Relaxed structures from a DFT study of these cases:
- (cyclopentadienyl)tris(dimethylamido)hafnium adsorbed on a full inhibitor layer of 1,2,4-triazole (bound by triazole → C2H3N3*; 2.7 per nm²) on bare W(110)
- the reaction HfCp(NMe2)3 → C11H22HfN3* + H* (by C-H scission; HfCp(NMe2)3 = (cyclopentadienyl)tris(dimethylamido)hafnium) at a full inhibitor layer of 1,2,4-triazole (bound by triazole → C2H3N3*; 2.7 per nm²) on bare W(110)
- (cyclopentadienyl)tris(dimethylamido)hafnium adsorbed on a full inhibitor layer of 1,2,4-triazole (bound by triazole → C2H3N3*; 2.7 per nm²), less one molecule per cell, on bare W(110)
- the reaction HfCp(NMe2)3 → C11H22HfN3* + H* (by C-H scission; HfCp(NMe2)3 = (cyclopentadienyl)tris(dimethylamido)hafnium) at a full inhibitor layer of 1,2,4-triazole (bound by triazole → C2H3N3*; 2.7 per nm²), less one molecule per cell, on bare W(110)

They can include metastable forms and reference structures, such as a clean host or a free molecule. Learned potentials proposed many of the starting structures, and made any amorphous part.

A slab (C19H35HfN15W84), relaxed in r2SCAN+rVV10 with the first 42 atoms held:
154
Lattice="12.9382 0 0 -5.9863 11.47 0 0 0 30" pbc="T T F"
W 3.862 0.273 6
W 11.586 0.819 6
W 6.373 1.365 6
W 1.159 1.912 6
W 8.883 2.458 6
W 3.669 3.004 6
W -1.545 3.55 6
W 6.179 4.096 6
W 0.965 4.643 6
W 8.69 5.189 6
W 3.476 5.735 6
W -1.738 6.281 6
W 5.986 6.827 6
W 0.772 7.374 6
W 8.497 7.92 6
W 3.283 8.466 6
W -1.931 9.012 6
W 5.793 9.558 6
W 0.579 10.104 6
W -4.635 10.651 6
W 3.09 11.197 6
W 0 0 8.235
W 7.724 0.546 8.235
W 2.51 1.092 8.235
W 10.235 1.639 8.235
W 5.021 2.185 8.235
W -0.193 2.731 8.235
W 7.531 3.277 8.235
W 2.317 3.823 8.235
W 10.042 4.37 8.235
W 4.828 4.916 8.235
W -0.386 5.462 8.235
W 7.338 6.008 8.235
W 2.124 6.554 8.235
W -3.09 7.101 8.235
W 4.635 7.647 8.235
W -0.579 8.193 8.235
W 7.145 8.739 8.235
W 1.931 9.285 8.235
W -3.283 9.832 8.235
W 4.441 10.378 8.235
W -0.772 10.924 8.235
W 1.163 1.866 10.444
W 3.649 3.014 10.434
W 3.469 5.741 10.424
W 3.099 11.199 10.449
W 3.853 0.272 10.496
W 11.572 0.837 10.453
W 6.37 1.372 10.502
W 8.888 2.464 10.468
W -1.541 3.568 10.473
W 6.163 4.082 10.497
W 0.973 4.625 10.455
W 8.682 5.206 10.469
W -1.742 6.268 10.517
W 6 6.823 10.464
W 0.763 7.37 10.5
W 8.518 7.934 10.494
W 3.28 8.465 10.483
W -1.927 8.99 10.469
W 5.79 9.57 10.467
W 0.555 10.107 10.472
W -4.64 10.62 10.49
W 7.74 0.55 12.622
W 2.303 3.769 12.569
W 4.806 4.911 12.639
W 7.323 6.05 12.629
W 4.643 7.639 12.635
W 2.476 1.116 12.659
W 10.198 1.583 12.665
W 4.899 2.183 12.738
W -0.235 2.694 12.664
W 7.564 3.276 12.707
W 9.964 4.322 12.721
W 2.153 6.44 12.683
W -0.472 8.129 12.713
W 2.007 9.313 12.669
W -3.161 9.843 12.741
W 4.437 10.444 12.679
W -0.74 10.875 12.678
W -5.977 11.455 12.671
W -0.297 5.422 12.761
W -3.076 7.087 12.791
W 7.063 8.648 12.768
N 6.447 4.75 13.944
N 10.988 3.022 13.964
N 1.14 8.023 13.984
N -4.242 11.13 13.954
N 6.445 0.147 14.328
N 6.345 2.52 14.323
N 3.42 9.6 14.322
N -2.87 5.662 14.385
N -3.313 8.505 14.399
C 5.651 3.747 14.51
C 5.691 1.309 14.642
C -0.855 3.494 14.679
C -1.515 5.916 14.722
C 3.996 8.323 14.682
C 8.265 8.261 14.738
C -5.351 10.666 14.667
N -0.583 4.897 14.751
C 1.857 7.16 14.812
N 7.325 9.263 14.761
N 3.186 7.24 15.013
H 3.124 10.188 15.101
H 0.665 11.008 15.114
H 9.418 5.576 15.163
H -2.667 8.581 15.182
H 4.859 8.397 15.347
H 1.316 6.403 15.377
H -1.318 6.743 15.409
H 8.06 7.417 15.399
H 2.178 2.168 15.528
H -0.506 2.926 15.541
H 5.124 3.895 15.454
H -5.677 11.243 15.536
H 5.115 1.313 15.567
H 2.922 4.717 15.836
H 2.837 0.244 16.302
H -1.655 10.789 16.256
C 2.041 2.756 16.426
H 5.948 5.653 16.53
C 2.426 4.105 16.58
H 7.24 3.637 16.754
C -2.379 11.277 16.933
H 4.449 5.861 17.439
C 5.445 5.424 17.485
H -2.836 10.473 17.533
C 1.427 2.331 17.633
C 6.737 3.443 17.715
N 5.394 3.996 17.734
N 4.246 0.795 17.777
H 1.039 1.342 17.833
H 6.728 2.36 17.859
C 2.066 4.514 17.886
H 0.148 11.295 17.854
Hf 3.827 2.769 18.232
H 2.238 5.49 18.317
H 6.01 5.941 18.275
C 5.324 0.163 18.522
C 1.441 3.419 18.536
H 7.364 3.882 18.506
H -1.021 10.745 19.064
H 5.755 0.847 19.256
H 1.06 3.414 19.547
N 4.083 2.722 20.258
H 2.845 1.03 20.411
H 5.319 4.397 20.48
C 3.338 1.768 21.051
C 4.744 3.701 21.092
H 3.997 1.215 21.739
H 2.562 2.252 21.666
H 4.027 4.284 21.693
H 5.434 3.219 21.802

A slab (C19H35HfN15W84), relaxed in r2SCAN+rVV10 with the first 42 atoms held:
154
Lattice="12.9382 0 0 -5.9863 11.47 0 0 0 30" pbc="T T F"
W 3.862 0.273 6
W 11.586 0.819 6
W 6.373 1.365 6
W 1.159 1.912 6
W 8.883 2.458 6
W 3.669 3.004 6
W -1.545 3.55 6
W 6.179 4.096 6
W 0.965 4.643 6
W 8.69 5.189 6
W 3.476 5.735 6
W -1.738 6.281 6
W 5.986 6.827 6
W 0.772 7.374 6
W 8.497 7.92 6
W 3.283 8.466 6
W -1.931 9.012 6
W 5.793 9.558 6
W 0.579 10.104 6
W -4.635 10.651 6
W 3.09 11.197 6
W 0 0 8.235
W 7.724 0.546 8.235
W 2.51 1.092 8.235
W 10.235 1.639 8.235
W 5.021 2.185 8.235
W -0.193 2.731 8.235
W 7.531 3.277 8.235
W 2.317 3.823 8.235
W 10.042 4.37 8.235
W 4.828 4.916 8.235
W -0.386 5.462 8.235
W 7.338 6.008 8.235
W 2.124 6.554 8.235
W -3.09 7.101 8.235
W 4.635 7.647 8.235
W -0.579 8.193 8.235
W 7.145 8.739 8.235
W 1.931 9.285 8.235
W -3.283 9.832 8.235
W 4.441 10.378 8.235
W -0.772 10.924 8.235
W 11.568 0.831 10.448
W 1.164 1.863 10.438
W 3.651 3.014 10.431
W 3.468 5.742 10.425
W 3.854 0.273 10.495
W 6.372 1.371 10.504
W 8.89 2.467 10.472
W -1.537 3.564 10.48
W 6.165 4.085 10.497
W 0.974 4.629 10.454
W 8.682 5.206 10.468
W -1.738 6.263 10.53
W 5.996 6.824 10.463
W 0.76 7.366 10.506
W 8.517 7.935 10.49
W 3.277 8.467 10.483
W -1.927 8.989 10.47
W 5.789 9.571 10.466
W 0.554 10.106 10.474
W -4.641 10.619 10.487
W 3.098 11.203 10.452
W 7.744 0.556 12.622
W -0.216 2.671 12.608
W 2.317 3.772 12.558
W 4.807 4.917 12.638
W 7.316 6.056 12.629
W 4.634 7.641 12.636
W 2.473 1.118 12.655
W 10.209 1.603 12.675
W 4.895 2.186 12.737
W 7.561 3.28 12.709
W 9.943 4.348 12.724
W 2.136 6.441 12.694
W -0.475 8.128 12.715
W 2.008 9.318 12.669
W -3.165 9.85 12.739
W 4.435 10.451 12.68
W -0.744 10.879 12.68
W -5.979 11.456 12.672
W -0.282 5.38 12.809
W -3.08 7.098 12.783
W 7.056 8.644 12.764
N 6.446 4.747 13.946
N 11.02 3.064 13.965
N 1.139 8.035 13.988
N -4.244 11.134 13.952
N 6.448 0.144 14.327
N 6.342 2.517 14.323
N 3.419 9.615 14.325
N -2.911 5.689 14.388
N -3.334 8.514 14.393
C 5.648 3.744 14.511
C 5.689 1.303 14.638
C -0.816 3.64 14.586
C -1.571 5.995 14.717
C 3.997 8.34 14.684
C 8.243 8.274 14.734
C -5.356 10.682 14.671
C 1.86 7.175 14.816
N 7.308 9.281 14.756
N -0.621 5.008 14.854
N 3.191 7.257 15.016
H 3.126 10.203 15.105
H 0.671 11.007 15.113
H -0.204 3.021 15.248
H 9.373 5.62 15.164
H -2.691 8.602 15.177
H 4.865 8.413 15.341
H 1.321 6.429 15.395
H -1.393 6.85 15.37
H 8.037 7.434 15.4
H 2.258 2.154 15.49
H 5.122 3.892 15.456
H -5.667 11.257 15.546
H 5.11 1.305 15.562
H 2.937 4.72 15.805
H 2.843 0.227 16.319
H -1.638 10.789 16.277
C 2.076 2.745 16.379
C 2.433 4.102 16.538
H 5.927 5.669 16.523
H 7.227 3.663 16.759
C -2.366 11.273 16.952
H 4.425 5.875 17.428
C 5.424 5.444 17.479
C 1.441 2.312 17.572
H -2.814 10.468 17.558
C 6.726 3.47 17.721
N 5.379 4.017 17.737
N 4.249 0.804 17.789
H 1.065 1.318 17.767
C 2.038 4.506 17.835
H 6.72 2.387 17.868
H 0.159 11.318 17.872
Hf 3.818 2.781 18.224
H 2.185 5.485 18.268
H 5.986 5.968 18.267
C 5.332 0.183 18.538
C 1.417 3.402 18.473
H 7.35 3.913 18.511
H -1.008 10.765 19.084
H 5.756 0.873 19.27
H 1.013 3.393 19.475
N 4.062 2.743 20.25
H 2.784 1.08 20.401
H 5.343 4.382 20.472
C 3.309 1.795 21.043
C 4.769 3.686 21.086
H 3.966 1.215 21.709
H 2.558 2.289 21.681
H 4.084 4.273 21.719
H 5.467 3.173 21.765

A slab (C19H35HfN15W84), relaxed in r2SCAN+rVV10 with the first 42 atoms held:
154
Lattice="12.9382 0 0 -5.9863 11.47 0 0 0 30" pbc="T T F"
W 3.862 0.273 6
W 11.586 0.819 6
W 6.373 1.365 6
W 1.159 1.912 6
W 8.883 2.458 6
W 3.669 3.004 6
W -1.545 3.55 6
W 6.179 4.096 6
W 0.965 4.643 6
W 8.69 5.189 6
W 3.476 5.735 6
W -1.738 6.281 6
W 5.986 6.827 6
W 0.772 7.374 6
W 8.497 7.92 6
W 3.283 8.466 6
W -1.931 9.012 6
W 5.793 9.558 6
W 0.579 10.104 6
W -4.635 10.651 6
W 3.09 11.197 6
W 0 0 8.235
W 7.724 0.546 8.235
W 2.51 1.092 8.235
W 10.235 1.639 8.235
W 5.021 2.185 8.235
W -0.193 2.731 8.235
W 7.531 3.277 8.235
W 2.317 3.823 8.235
W 10.042 4.37 8.235
W 4.828 4.916 8.235
W -0.386 5.462 8.235
W 7.338 6.008 8.235
W 2.124 6.554 8.235
W -3.09 7.101 8.235
W 4.635 7.647 8.235
W -0.579 8.193 8.235
W 7.145 8.739 8.235
W 1.931 9.285 8.235
W -3.283 9.832 8.235
W 4.441 10.378 8.235
W -0.772 10.924 8.235
W 3.652 3.015 10.439
W 3.468 5.737 10.429
W 3.095 11.194 10.447
W 3.855 0.271 10.493
W 11.57 0.839 10.453
W 6.367 1.372 10.503
W 1.165 1.868 10.45
W 8.885 2.462 10.466
W -1.539 3.569 10.473
W 6.165 4.083 10.494
W 0.974 4.626 10.457
W 8.684 5.204 10.464
W -1.744 6.272 10.512
W 6 6.822 10.464
W 0.763 7.37 10.501
W 8.516 7.936 10.494
W 3.28 8.462 10.482
W -1.928 8.993 10.465
W 5.791 9.569 10.465
W 0.553 10.107 10.472
W -4.64 10.623 10.489
W 7.734 0.543 12.625
W 2.314 3.788 12.589
W 4.814 4.9 12.648
W 7.329 6.046 12.625
W 4.641 7.634 12.636
W 2.475 1.106 12.682
W 10.184 1.567 12.658
W 4.93 2.177 12.737
W -0.257 2.694 12.684
W 7.566 3.275 12.709
W 9.966 4.314 12.713
W -0.305 5.433 12.741
W 2.153 6.429 12.698
W -0.474 8.141 12.714
W 2.006 9.308 12.667
W -3.168 9.843 12.739
W 4.432 10.432 12.677
W -0.746 10.871 12.678
W 6.944 11.436 12.656
W -3.073 7.085 12.773
W 7.06 8.642 12.769
H 1.461 2.487 13.718
N 10.952 3.002 13.969
N 6.465 4.758 13.952
N 1.137 8.023 13.987
N -4.256 11.118 13.965
N 6.438 0.143 14.335
N 6.367 2.529 14.349
N 3.424 9.583 14.325
N -2.846 5.661 14.368
N -3.318 8.492 14.387
C 5.675 3.762 14.529
C 5.693 1.314 14.64
C -5.376 10.641 14.647
C -0.883 3.454 14.68
N -0.571 4.85 14.744
C -1.484 5.894 14.699
C 8.26 8.239 14.72
C 3.992 8.302 14.684
C 1.844 7.165 14.824
N 7.316 9.242 14.79
N 3.169 7.23 15.036
H 9.446 5.571 15.149
H 3.111 10.166 15.102
H 0.673 11.012 15.122
H -2.673 8.573 15.172
H 4.856 8.373 15.348
H 1.291 6.412 15.38
H -1.276 6.719 15.387
H 8.06 7.386 15.373
H -0.556 2.875 15.543
H 5.175 3.934 15.489
H 2.919 4.062 15.543
H -5.755 11.244 15.475
H 5.131 1.312 15.575
H 3.158 2.213 15.571
H -2.708 11.454 15.876
C 2.663 3.09 15.967
H 10.993 1.502 16.65
H 0.498 4.611 16.606
H 5.365 10.526 16.606
N 1.798 2.984 16.949
H -4.427 9.704 16.898
C -2.879 11.295 16.934
C 1.201 4.264 17.372
H 1.984 5.02 17.485
C -3.787 10.357 17.472
C 11.457 1.512 17.645
C 5.791 10.62 17.615
N 12.428 0.431 17.793
H -1.012 2.496 17.778
H 6.491 9.799 17.755
H 4.458 1.292 17.94
C 3.722 0.503 18.018
Hf 1.328 1.185 18.13
H 0.686 4.139 18.323
H 4.969 10.501 18.335
H 10.66 1.432 18.398
C -3.746 10.457 18.882
C -2.795 11.45 19.223
H -4.343 9.887 19.579
H 2.916 3.024 19.735
N 1.008 2.142 19.891
H 3.45 0.296 20.222
H 12.057 1.397 20.4
C 2.087 2.936 20.444
H 1.752 3.957 20.675
C -0.09 2.017 20.823
H -0.516 3 21.071
H 2.483 2.502 21.375
H 0.233 1.558 21.77

A slab (C19H35HfN15W84), relaxed in r2SCAN+rVV10 with the first 42 atoms held:
154
Lattice="12.9382 0 0 -5.9863 11.47 0 0 0 30" pbc="T T F"
W 3.862 0.273 6
W 11.586 0.819 6
W 6.373 1.365 6
W 1.159 1.912 6
W 8.883 2.458 6
W 3.669 3.004 6
W -1.545 3.55 6
W 6.179 4.096 6
W 0.965 4.643 6
W 8.69 5.189 6
W 3.476 5.735 6
W -1.738 6.281 6
W 5.986 6.827 6
W 0.772 7.374 6
W 8.497 7.92 6
W 3.283 8.466 6
W -1.931 9.012 6
W 5.793 9.558 6
W 0.579 10.104 6
W -4.635 10.651 6
W 3.09 11.197 6
W 0 0 8.235
W 7.724 0.546 8.235
W 2.51 1.092 8.235
W 10.235 1.639 8.235
W 5.021 2.185 8.235
W -0.193 2.731 8.235
W 7.531 3.277 8.235
W 2.317 3.823 8.235
W 10.042 4.37 8.235
W 4.828 4.916 8.235
W -0.386 5.462 8.235
W 7.338 6.008 8.235
W 2.124 6.554 8.235
W -3.09 7.101 8.235
W 4.635 7.647 8.235
W -0.579 8.193 8.235
W 7.145 8.739 8.235
W 1.931 9.285 8.235
W -3.283 9.832 8.235
W 4.441 10.378 8.235
W -0.772 10.924 8.235
W 3.652 3.015 10.439
W 3.468 5.737 10.429
W 3.095 11.194 10.447
W 3.855 0.272 10.494
W 11.57 0.839 10.454
W 6.367 1.372 10.504
W 1.165 1.868 10.45
W 8.885 2.462 10.466
W -1.539 3.568 10.472
W 6.165 4.083 10.495
W 0.974 4.625 10.457
W 8.684 5.204 10.464
W -1.743 6.272 10.512
W 5.999 6.822 10.465
W 0.763 7.37 10.501
W 8.516 7.936 10.494
W 3.28 8.462 10.482
W -1.928 8.994 10.466
W 5.791 9.57 10.464
W 0.553 10.107 10.473
W -4.64 10.623 10.489
W 7.733 0.544 12.624
W 2.315 3.788 12.59
W 4.813 4.901 12.648
W 7.33 6.046 12.624
W 4.641 7.635 12.634
W 2.475 1.106 12.683
W 10.183 1.567 12.657
W 4.931 2.177 12.739
W -0.257 2.694 12.684
W 7.566 3.275 12.709
W 9.967 4.313 12.712
W -0.305 5.432 12.741
W 2.154 6.43 12.699
W -0.471 8.139 12.715
W 2.006 9.307 12.667
W -3.169 9.843 12.739
W 4.432 10.431 12.677
W -0.746 10.871 12.678
W 6.945 11.435 12.657
W -3.072 7.084 12.773
W 7.06 8.641 12.769
H 1.458 2.488 13.718
N 10.952 3.002 13.968
N 6.465 4.759 13.952
N 1.139 8.022 13.989
N -4.257 11.118 13.965
N 6.439 0.143 14.335
N 3.425 9.584 14.324
N 6.369 2.53 14.35
N -2.847 5.66 14.367
N -3.316 8.492 14.386
C 5.675 3.762 14.529
C 5.695 1.315 14.641
C -5.375 10.64 14.648
C -0.884 3.453 14.68
N -0.572 4.849 14.746
C -1.485 5.892 14.7
C 8.262 8.238 14.72
C 3.992 8.303 14.685
C 1.847 7.166 14.827
N 7.317 9.241 14.791
N 3.17 7.235 15.046
H 9.445 5.57 15.148
H 3.111 10.166 15.101
H 0.675 11.013 15.122
H -2.671 8.572 15.171
H 4.861 8.374 15.342
H 1.294 6.413 15.384
H -1.277 6.718 15.386
H 8.063 7.385 15.373
H -0.559 2.873 15.544
H 5.175 3.934 15.489
H 2.914 4.059 15.538
H -5.753 11.243 15.477
H 5.134 1.313 15.576
H 3.169 2.211 15.571
H -2.695 11.451 15.867
C 2.667 3.085 15.965
H 0.522 4.612 16.589
H 5.393 10.496 16.633
H 11.015 1.47 16.66
N 1.804 2.976 16.949
H -4.404 9.696 16.894
C -2.859 11.289 16.925
C 1.202 4.254 17.371
H 1.985 5.003 17.516
C -3.762 10.348 17.466
C 5.822 10.598 17.64
C 11.481 1.489 17.654
N 12.455 0.412 17.81
H -0.991 2.475 17.779
H 6.525 9.78 17.783
H 4.478 1.289 17.928
C 3.744 0.498 18.008
Hf 1.352 1.177 18.135
H 0.659 4.121 18.305
H 10.684 1.413 18.408
H 5.002 10.48 18.364
C -3.715 10.446 18.876
C -2.765 11.442 19.215
H -4.306 9.872 19.574
H 2.934 3.027 19.728
N 1.034 2.13 19.897
H 3.485 0.285 20.213
H 12.092 1.372 20.418
C 2.11 2.931 20.443
H 1.77 3.95 20.678
C -0.059 2 20.835
H -0.492 2.98 21.082
H 2.518 2.499 21.37
H 0.272 1.546 21.781

A slab (C17H32HfN12W84), relaxed in r2SCAN+rVV10 with the first 42 atoms held:
146
Lattice="12.9382 0 0 -5.9863 11.47 0 0 0 27.5" pbc="T T F"
W 3.862 0.273 6
W 11.586 0.819 6
W 6.373 1.365 6
W 1.159 1.912 6
W 8.883 2.458 6
W 3.669 3.004 6
W -1.545 3.55 6
W 6.179 4.096 6
W 0.965 4.643 6
W 8.69 5.189 6
W 3.476 5.735 6
W -1.738 6.281 6
W 5.986 6.827 6
W 0.772 7.374 6
W 8.497 7.92 6
W 3.283 8.466 6
W -1.931 9.012 6
W 5.793 9.558 6
W 0.579 10.104 6
W -4.635 10.651 6
W 3.09 11.197 6
W 0 0 8.235
W 7.724 0.546 8.235
W 2.51 1.092 8.235
W 10.235 1.639 8.235
W 5.021 2.185 8.235
W -0.193 2.731 8.235
W 7.531 3.277 8.235
W 2.317 3.823 8.235
W 10.042 4.37 8.235
W 4.828 4.916 8.235
W -0.386 5.462 8.235
W 7.338 6.008 8.235
W 2.124 6.554 8.235
W -3.09 7.101 8.235
W 4.635 7.647 8.235
W -0.579 8.193 8.235
W 7.145 8.739 8.235
W 1.931 9.285 8.235
W -3.283 9.832 8.235
W 4.441 10.378 8.235
W -0.772 10.924 8.235
W 1.161 1.873 10.45
W 3.647 3.016 10.434
W 3.473 5.751 10.433
W 3.278 8.457 10.444
W 3.864 0.277 10.507
W 11.574 0.849 10.451
W 6.374 1.37 10.519
W 8.888 2.457 10.478
W -1.542 3.57 10.488
W 6.165 4.084 10.497
W 0.969 4.628 10.459
W 8.678 5.202 10.476
W -1.755 6.25 10.494
W 5.992 6.829 10.469
W 0.77 7.369 10.473
W 8.519 7.937 10.489
W -1.916 8.994 10.474
W 5.786 9.568 10.461
W 0.58 10.112 10.474
W -4.631 10.63 10.488
W 3.093 11.184 10.461
W 7.763 0.524 12.644
W 2.312 3.787 12.561
W 4.824 4.897 12.632
W 7.327 6.056 12.622
W -0.542 8.174 12.564
W 4.47 10.425 12.588
W 2.474 1.133 12.677
W 10.213 1.584 12.678
W 4.906 2.187 12.74
W -0.23 2.708 12.678
W 7.555 3.269 12.728
W 9.958 4.313 12.729
W 2.143 6.496 12.675
W 4.639 7.662 12.688
W 7.077 8.667 12.739
W 1.963 9.224 12.726
W -3.172 9.867 12.745
W -0.706 10.855 12.71
W -5.974 11.464 12.68
W -0.275 5.504 12.782
W -3.088 7.089 12.79
N 11.006 3.046 13.971
N 6.453 4.783 13.967
N -4.226 11.143 13.973
N 6.426 0.193 14.342
N 6.318 2.559 14.359
N -2.88 5.668 14.382
N -3.328 8.508 14.388
C 5.646 3.799 14.539
C 3.824 9.141 14.497
C 5.658 1.344 14.652
C -0.836 3.525 14.685
C -1.526 5.943 14.714
C 8.247 8.274 14.717
C -5.34 10.691 14.682
N -0.579 4.935 14.751
C 3.367 6.835 14.758
C 2.069 7.577 14.779
C 4.48 7.82 14.819
C 2.344 9.047 14.83
N 7.313 9.288 14.753
H 4.372 10.06 14.796
H 0.672 11.071 15.131
H 9.413 5.579 15.164
H 3.471 5.846 15.189
H 1.181 7.161 15.234
H -2.686 8.588 15.175
H 5.427 7.694 15.327
H -1.351 6.772 15.406
H 8.039 7.429 15.377
H 5.136 3.971 15.493
H 5.058 1.324 15.561
H -0.502 2.962 15.558
H 1.855 9.677 15.577
H -5.65 11.26 15.561
H 3.036 11.312 16.087
H 10.551 0.419 16.739
Hf 3.403 8.204 16.932
C 3.627 11.375 17.002
H 1.624 5.759 17.065
H 6.396 8.103 17.137
H 6.636 6.344 17.205
H 0.045 6.502 17.323
N 3.886 10.072 17.591
H 9.074 0.556 17.705
C 1.058 6.405 17.744
C 6.178 7.204 17.722
N 4.751 7.027 17.913
N 1.703 7.691 17.922
H 4.894 4.975 18.419
H -0.063 8.721 18.473
H 5.631 10.741 18.59
H 0.961 5.871 18.701
H 6.694 7.312 18.688
C 4.487 5.921 18.81
C 0.957 8.527 18.841
C 4.676 10.239 18.804
H 3.415 5.795 18.961
H 1.458 9.486 18.978
H 4.889 9.275 19.266
H 4.141 10.859 19.537
H 4.95 6.086 19.795
H 0.856 8.048 19.826

A slab (C17H32HfN12W84), relaxed in r2SCAN+rVV10 with the first 42 atoms held:
146
Lattice="12.9382 0 0 -5.9863 11.47 0 0 0 27.5" pbc="T T F"
W 3.862 0.273 6
W 11.586 0.819 6
W 6.373 1.365 6
W 1.159 1.912 6
W 8.883 2.458 6
W 3.669 3.004 6
W -1.545 3.55 6
W 6.179 4.096 6
W 0.965 4.643 6
W 8.69 5.189 6
W 3.476 5.735 6
W -1.738 6.281 6
W 5.986 6.827 6
W 0.772 7.374 6
W 8.497 7.92 6
W 3.283 8.466 6
W -1.931 9.012 6
W 5.793 9.558 6
W 0.579 10.104 6
W -4.635 10.651 6
W 3.09 11.197 6
W 0 0 8.235
W 7.724 0.546 8.235
W 2.51 1.092 8.235
W 10.235 1.639 8.235
W 5.021 2.185 8.235
W -0.193 2.731 8.235
W 7.531 3.277 8.235
W 2.317 3.823 8.235
W 10.042 4.37 8.235
W 4.828 4.916 8.235
W -0.386 5.462 8.235
W 7.338 6.008 8.235
W 2.124 6.554 8.235
W -3.09 7.101 8.235
W 4.635 7.647 8.235
W -0.579 8.193 8.235
W 7.145 8.739 8.235
W 1.931 9.285 8.235
W -3.283 9.832 8.235
W 4.441 10.378 8.235
W -0.772 10.924 8.235
W 3.646 3.016 10.433
W 3.472 5.751 10.432
W 3.277 8.457 10.444
W 3.863 0.277 10.507
W 11.574 0.85 10.452
W 6.375 1.37 10.518
W 1.16 1.872 10.451
W 8.888 2.457 10.478
W -1.542 3.571 10.489
W 6.165 4.084 10.497
W 0.969 4.628 10.458
W 8.679 5.202 10.477
W -1.755 6.251 10.493
W 5.992 6.829 10.469
W 0.77 7.369 10.472
W 8.518 7.938 10.49
W -1.917 8.994 10.474
W 5.785 9.569 10.461
W 0.58 10.112 10.474
W -4.632 10.63 10.488
W 3.093 11.184 10.461
W 7.763 0.525 12.644
W 2.313 3.787 12.56
W 4.824 4.898 12.632
W 7.328 6.056 12.621
W -0.545 8.175 12.564
W 4.468 10.429 12.587
W 2.473 1.133 12.677
W 10.211 1.584 12.678
W 4.905 2.188 12.739
W -0.232 2.707 12.679
W 7.555 3.27 12.728
W 9.96 4.315 12.729
W 2.142 6.497 12.675
W 4.639 7.659 12.686
W 7.077 8.667 12.739
W 1.963 9.225 12.727
W -3.172 9.868 12.746
W -0.708 10.856 12.71
W -5.975 11.464 12.681
W -0.274 5.503 12.782
W -3.088 7.09 12.79
N 11.005 3.045 13.971
N 6.454 4.783 13.966
N -4.226 11.144 13.975
N 6.425 0.194 14.342
N 6.317 2.56 14.358
N -2.876 5.67 14.383
N -3.328 8.509 14.389
C 5.645 3.8 14.539
C 3.818 9.146 14.493
C 5.656 1.344 14.651
C -0.839 3.521 14.688
C -1.521 5.941 14.715
C 8.246 8.275 14.717
C -5.339 10.692 14.685
N -0.577 4.93 14.754
C 3.359 6.84 14.754
C 2.062 7.584 14.777
C 4.473 7.825 14.815
C 2.339 9.054 14.831
N 7.313 9.289 14.755
H 4.369 10.063 14.792
H 0.669 11.073 15.132
H 9.417 5.58 15.165
H 3.462 5.852 15.188
H 1.173 7.171 15.233
H -2.686 8.586 15.175
H 5.418 7.7 15.328
H -1.344 6.77 15.407
H 8.038 7.429 15.377
H 5.136 3.974 15.493
H 5.055 1.325 15.559
H -0.508 2.958 15.562
H 1.85 9.688 15.574
H -5.649 11.259 15.564
H 3.048 11.315 16.099
H 10.593 0.397 16.7
Hf 3.401 8.211 16.929
H 1.538 5.799 17.043
C 3.669 11.372 16.995
H 6.396 8.074 17.139
H 6.605 6.308 17.163
H -0.009 6.58 17.377
N 3.92 10.068 17.586
H 9.15 0.567 17.71
C 6.165 7.164 17.703
C 1.018 6.448 17.754
N 4.736 7.008 17.898
N 1.7 7.714 17.929
H 4.835 4.94 18.346
H 5.7 10.711 18.542
H -0.024 8.772 18.557
H 0.942 5.9 18.706
H 6.688 7.24 18.669
C 4.456 5.885 18.767
C 4.739 10.23 18.78
H 3.384 5.78 18.929
C 1.004 8.551 18.886
H 1.53 9.498 19.02
H 4.943 9.266 19.246
H 4.232 10.867 19.519
H 4.937 6.011 19.749
H 0.928 8.06 19.867
